Relaxed crystal structures

Ti3W2O12 (Pbcn), relaxed in r2SCAN:
{"group": "Pbcn", "cell": {"a": 12.956, "b": 9.249, "c": 9.326}, "sites": [["Ti", "4c", 0, 0.025, 0.25], ["Ti", "8d", 0.1411, 0.3925, 0.6149], ["W", "8d", 0.1208, 0.2481, 0.9677], ["O", "8d", 0.0219, 0.3146, 0.5668], ["O", "8d", 0.0676, 0.1384, 0.1223], ["O", "8d", 0.0915, 0.0895, 0.8415], ["O", "8d", 0.1374, 0.4132, 0.0842], ["O", "8d", 0.1627, 0.3559, 0.8034], ["O", "8d", 0.2459, 0.3146, 0.5051]]}

In2W3O12 (Pbcn), relaxed in r2SCAN:
{"group": "Pbcn", "cell": {"a": 13.412, "b": 9.7, "c": 9.796}, "sites": [["In", "8d", 0.1191, 0.2508, 0.0362], ["W", "4c", 0, 0.5243, 0.25], ["W", "8d", 0.1453, 0.1012, 0.3791], ["O", "8d", 0.0282, 0.175, 0.4184], ["O", "8d", 0.0574, 0.3718, 0.876], ["O", "8d", 0.0924, 0.4181, 0.1742], ["O", "8d", 0.1402, 0.0798, 0.9039], ["O", "8d", 0.1736, 0.1334, 0.2049], ["O", "8d", 0.2372, 0.1749, 0.4866]]}

Bi2(SO4)3 (C2/c), relaxed in r2SCAN:
{"group": "C2/c", "cell": {"a": 17.425, "b": 6.807, "c": 8.354, "beta": 101.54}, "sites": [["Bi", "8f", 0.1498, 0.1051, 0.0526], ["S", "4e", 0, 0.9294, 0.25], ["S", "8f", 0.189, 0.4088, 0.6937], ["O", "8f", 0.0214, 0.1907, 0.8993], ["O", "8f", 0.0694, 0.0558, 0.2439], ["O", "8f", 0.1424, 0.409, 0.1659], ["O", "8f", 0.1516, 0.2544, 0.5847], ["O", "8f", 0.1982, 0.3521, 0.8697], ["O", "8f", 0.2286, 0.056, 0.3262]]}

Sc2(SO4)3 (R-3c), relaxed in r2SCAN:
{"group": "R-3c", "cell": {"a": 8.791, "c": 22.628}, "sites": [["Sc", "12c", 0, 0, 0.1438], ["S", "18e", 0.2865, 0, 0.25], ["O", "36f", 0.0284, 0.206, 0.9084], ["O", "36f", 0.0286, 0.2055, 0.1974]]}

Sc2(SO4)3 (R-3), relaxed in r2SCAN:
{"group": "R-3", "cell": {"a": 8.677, "c": 22.906}, "sites": [["Sc", "6c", 0, 0, 0.1465], ["Sc", "6c", 0, 0, 0.356], ["S", "18f", 0.2844, -0.0027, 0.2495], ["O", "18f", 0.1562, 0.9401, 0.2009], ["O", "18f", 0.2033, 0.0163, 0.3034], ["O", "18f", 0.4424, 0.1703, 0.2362], ["O", "18f", 0.3376, 0.8626, 0.2578]]}
